Relaxed surfaces of GeAlCa2O6 (Fm-3m)

Miller indices refer to the conventional cell with roughly a = 7.4 Å. A slab's termination, or an adsorbate's site, needn't be the most stable one. Unless it was free, the lattice is the bulk crystal's, which may come from another functional.

A (210) slab (7 Al, 14 Ca, 7 Ge and 42 O atoms), relaxed in r2SCAN+rVV10 with the first 26 atoms held:
70
Lattice="7.4333 0 0 -3.7167 8.3107 0 0 0 26.6577" pbc="T T F"
Ge 0 1.662 11.667
O 1.855 1.662 11.667
Al 3.717 1.662 11.667
O 5.578 1.662 11.667
O 0 5.819 11.664
O 3.717 5.816 11.669
O 0 3.322 12.496
O 3.717 3.327 12.499
Ca -1.858 7.48 12.498
Ca 1.858 7.48 12.498
O 0 0.832 13.326
O 3.717 0.83 13.332
O -1.861 4.986 13.329
Al 0 4.986 13.329
O 1.861 4.986 13.329
Ge 3.717 4.986 13.329
Ca 1.858 2.493 14.16
Ca 5.575 2.493 14.16
O 3.717 6.646 14.159
O 0 6.651 14.161
Al 0 0 14.991
O 1.861 0 14.991
Ge 3.717 0 14.991
O 5.572 0 14.991
O 0 4.154 14.994
O 3.717 4.157 14.988
O 2.548 3.382 7.192
O 1.413 2.635 7.794
Ca 1.934 6.194 7.833
O 5.609 3.18 7.895
Ge 3.941 3.442 8.427
O 0.191 7.645 8.408
O 3.554 7.675 8.442
Al -0.129 3.397 8.498
O 0.292 4.981 9.01
O 3.565 4.981 9.116
Ca 1.852 0.587 9.188
Ca 5.583 0.703 9.43
O 3.666 2.313 9.722
O -0.11 2.409 9.914
O -1.826 6.543 10.005
Ge -0.007 6.661 9.964
Al 3.774 6.67 10
O 1.875 6.657 10.146
O -3.656 8.293 10.911
O -0.037 8.294 10.905
Ca 1.851 4.27 10.997
Ca -1.825 4.264 11.102
Ca 1.825 5.709 15.555
O 3.656 1.679 15.747
Ca -1.851 5.703 15.66
O 0.037 1.679 15.753
O 5.558 3.316 16.512
Ge 0.007 3.311 16.694
Al 3.659 3.303 16.657
O 1.826 3.43 16.653
O 0.11 7.564 16.743
O 3.767 7.66 16.936
Ca 5.567 0.959 17.228
Ca 1.865 1.075 17.47
O 3.869 4.992 17.542
O -0.292 4.992 17.648
O -0.191 2.328 18.249
O 3.88 2.298 18.216
Ge 3.493 6.531 18.231
Al 0.129 6.575 18.16
Ca 5.499 3.778 18.825
O 1.825 6.793 18.762
O -1.413 7.337 18.864
O -2.548 6.591 19.466

A (210) slab (7 Al, 14 Ca, 7 Ge and 42 O atoms), relaxed in r2SCAN+rVV10 with the first 30 atoms held:
70
Lattice="7.4333 0 0 -3.7167 8.3107 0 0 0 27.4902" pbc="T T F"
Ge 0 1.662 11.667
O 1.855 1.662 11.667
Al 3.717 1.662 11.667
O 5.578 1.662 11.667
O 0 5.819 11.664
O 3.717 5.816 11.669
O 0 3.322 12.496
O 3.717 3.327 12.499
Ca -1.858 7.48 12.498
Ca 1.858 7.48 12.498
O 0 0.832 13.326
O 3.717 0.83 13.332
O -1.861 4.986 13.329
Al 0 4.986 13.329
O 1.861 4.986 13.329
Ge 3.717 4.986 13.329
Ca 1.858 2.493 14.16
Ca 5.575 2.493 14.16
O 3.717 6.646 14.159
O 0 6.651 14.161
Al 0 0 14.991
O 1.861 0 14.991
Ge 3.717 0 14.991
O 5.572 0 14.991
O 0 4.154 14.994
O 3.717 4.157 14.988
O 0 1.665 15.823
O 3.717 1.659 15.821
Ca -1.858 5.817 15.822
Ca 1.858 5.817 15.822
O 0 2.696 6.864
O 2.045 2.944 8.064
O 5.389 2.944 8.064
Al 0 3.421 8.419
Ge 3.717 3.449 8.475
O 3.717 7.977 8.636
O 0 4.983 9.144
O 3.717 5.039 9.11
Ca 1.779 0.85 9.325
Ca 5.655 0.85 9.325
O 0 2.414 9.898
Al 3.717 6.654 9.889
O 3.717 2.545 10.005
O -1.804 6.724 9.988
O 1.804 6.724 9.988
Ge 0 6.547 10.062
O 3.717 0.056 10.544
O 3.717 8.273 10.911
Ca -1.881 4.229 10.97
Ca 1.881 4.229 10.97
Ge 0 3.324 16.645
O 0 7.32 16.64
Al 3.717 3.334 16.678
O 1.85 3.35 16.662
O 5.583 3.35 16.662
O 3.717 7.717 16.965
Ca 1.843 1.031 17.347
Ca 5.59 1.031 17.347
O 3.717 5.072 17.343
O 0 5.038 17.507
O 0 7.93 18.001
O 0 2.434 18.33
Ge 3.717 6.539 18.295
O 3.717 2.632 18.433
Al 0 6.264 18.831
Ca -1.754 3.95 19.008
Ca 1.754 3.95 19.008
O -2.105 6.463 18.993
O 2.105 6.463 18.993
O 0 5.04 20.059

A (211) slab (7 Al, 14 Ca, 7 Ge and 42 O atoms), relaxed in r2SCAN+rVV10 with the first 26 atoms held:
70
Lattice="5.2561 0 0 0 12.8749 0 0 0 25.6437" pbc="T T F"
Ge 2.628 0 11.305
O 0 3.22 11.302
Ca 2.628 3.219 11.305
Al 2.628 6.437 11.305
O 0 9.654 11.307
Ca 2.628 9.656 11.305
O 1.316 1.071 12.062
O 3.94 1.071 12.062
O 1.312 7.512 12.064
O 3.944 7.512 12.064
Al 0 2.146 12.822
Ca 0 5.365 12.822
O 2.628 5.363 12.824
Ge 0 8.583 12.822
Ca 0 11.802 12.822
O 2.628 11.804 12.819
O 1.316 3.22 13.582
O 3.94 3.22 13.582
O 1.312 9.654 13.579
O 3.944 9.654 13.579
O 0 1.071 14.342
Ca 2.628 1.073 14.339
Ge 2.628 4.292 14.339
O 0 7.512 14.337
Ca 2.628 7.51 14.339
Al 2.628 10.729 14.339
O 2.681 7.576 7.115
O 2.845 1.119 7.21
Ca 2.613 12.044 8.239
Ca 2.619 5.595 8.276
O 0.102 5.62 8.437
Ge 2.533 8.665 8.399
Al 2.571 2.254 8.451
O 0.292 12.082 8.524
O 1.06 3.018 8.889
O 1.001 9.366 8.896
O 3.645 9.959 8.864
O 3.701 3.479 8.978
Ge 5.232 4.293 9.688
Al 5.199 10.692 9.691
O 2.66 1.077 9.798
O 2.744 7.517 9.786
Ca 5.238 1.049 9.924
Ca 5.246 7.43 9.955
O 1.426 5.264 10.51
O 1.378 11.708 10.524
O 3.989 11.825 10.612
O 4.04 5.387 10.674
O 3.989 5.342 15.032
O 4.04 11.78 14.969
O 1.378 5.459 15.12
O 1.426 11.903 15.134
Ca 5.238 3.243 15.72
Ca 5.246 9.737 15.689
O 2.66 3.215 15.846
O 2.744 9.65 15.858
Al 5.199 6.474 15.953
Ge 5.232 12.873 15.956
O 3.701 0.812 16.666
O 1.001 7.8 16.748
O 1.06 1.274 16.755
O 3.645 7.208 16.78
O 0.292 5.085 17.12
Al 2.571 2.037 17.193
Ge 2.533 8.501 17.245
O 0.102 11.546 17.207
Ca 2.613 5.123 17.405
Ca 2.619 11.572 17.367
O 2.845 3.173 18.434
O 2.681 9.59 18.528

A (100) slab (3 Al, 6 Ca, 3 Ge and 18 O atoms), relaxed in r2SCAN+rVV10 with the first 10 atoms held:
30
Lattice="5.2561 0 0 0 5.2561 0 0 0 24.3147" pbc="T T F"
O 0 0 11.233
Ca 2.628 0 11.23
Ca 0 2.628 11.23
O 2.628 2.628 11.227
Ge 0 0 13.088
O 1.312 1.312 13.088
O 3.944 1.312 13.088
Al 2.628 2.628 13.088
O 1.312 3.944 13.088
O 3.944 3.944 13.088
O 0 0 7.481
O 2.628 2.628 7.481
Ca 2.628 0 7.753
Ca 0 2.628 7.753
Al 0 0 9.345
Ge 2.628 2.628 9.34
O 1.315 1.315 9.393
O 3.942 1.315 9.393
O 1.315 3.942 9.393
O 3.942 3.942 9.393
O 2.628 2.628 14.944
O 0 0 14.951
Ca 2.628 0 14.977
Ca 0 2.628 14.977
Ge 2.628 2.628 16.744
Al 0 0 16.756
O 1.323 1.323 16.878
O 3.933 1.323 16.878
O 1.323 3.933 16.878
O 3.933 3.933 16.878

A (110) slab (4 Al, 8 Ca, 4 Ge and 24 O atoms), relaxed in r2SCAN+rVV10 with the first 16 atoms held:
40
Lattice="5.2561 0 0 0 7.4333 0 0 0 25.5366" pbc="T T F"
Ge 0 0 11.454
O 0 1.855 11.454
Ca 2.628 1.858 11.454
Al 0 3.717 11.454
O 0 5.578 11.454
Ca 2.628 5.575 11.454
O 1.312 0 12.766
O 3.944 0 12.766
O 1.316 3.717 12.771
O 3.94 3.717 12.771
Al 2.628 0 14.082
Ca 0 1.858 14.082
O 2.628 1.861 14.082
Ge 2.628 3.717 14.082
Ca 0 5.575 14.082
O 2.628 5.572 14.082
O 4.051 3.717 7.749
O 4.146 0 7.867
O 2.333 1.857 8.677
O 2.333 5.577 8.677
Ca 5.132 1.869 8.79
Ca 5.132 5.564 8.79
Al 2.676 0 8.883
Ge 2.684 3.717 8.869
O 1.145 0 9.945
O 1.109 3.717 9.868
O 3.764 0 10.304
O 3.72 3.717 10.327
O 1.092 0 15.21
O 1.136 3.717 15.232
O 3.773 3.717 15.592
O 3.737 0 15.669
Ge 0.056 0 16.668
Ca 2.504 1.848 16.747
Al 0.047 3.717 16.654
Ca 2.504 5.586 16.747
O 4.961 1.86 16.86
O 4.961 5.573 16.86
O 1.518 3.717 17.669
O 1.423 0 17.788
